Relaxed surfaces of NiPb (P4/nmm)

Miller indices refer to the conventional cell with roughly a = 3.5 Å, c = 34.3 Å. A slab's termination, or an adsorbate's site, needn't be the most stable one. Unless it was free, the lattice is the bulk crystal's, which may come from another functional.

A (001) slab (10 Ni and 10 Pb atoms, net moment 6.3 μB), relaxed in r2SCAN with the first 13 atoms held:
20
Lattice="3.4897 0 0 0 3.4897 0 0 0 45.8239" pbc="T T F"
Pb 0.872 0.872 12.252
Pb 2.617 2.617 14.734
Pb 0.872 0.872 17.308
Pb 2.617 2.617 19.791
Pb 0.872 0.872 22.421
Pb 2.617 2.617 24.833
Pb 0.872 0.872 27.569
Ni 2.617 0.872 29.654
Ni 0.872 2.617 29.654
Ni 2.617 2.617 31.35
Ni 0.872 0.872 31.364
Ni 2.617 0.872 33.091
Ni 0.872 2.617 33.091
Pb 0.872 0.872 7.212
Pb 2.617 2.617 9.532
Ni 0.872 0.872 34.842
Ni 2.617 2.617 34.814
Ni 2.617 0.872 36.528
Ni 0.872 2.617 36.528
Pb 2.617 2.617 38.616

A (001) slab (10 Ni and 10 Pb atoms, net moment 6.3 μB), relaxed in r2SCAN with the first 16 atoms held:
20
Lattice="3.4897 0 0 0 3.4897 0 0 0 45.9302" pbc="T T F"
Pb 0.872 0.872 12.267
Pb 2.617 2.617 14.749
Pb 0.872 0.872 17.379
Pb 2.617 2.617 19.791
Pb 0.872 0.872 22.527
Ni 2.617 0.872 24.612
Ni 0.872 2.617 24.612
Ni 0.872 0.872 26.322
Ni 2.617 2.617 26.308
Ni 2.617 0.872 28.05
Ni 0.872 2.617 28.05
Ni 0.872 0.872 29.791
Ni 2.617 2.617 29.777
Ni 2.617 0.872 31.488
Ni 0.872 2.617 31.488
Pb 2.617 2.617 33.572
Pb 0.872 0.872 7.242
Pb 2.617 2.617 9.563
Pb 0.872 0.872 36.381
Pb 2.617 2.617 38.717
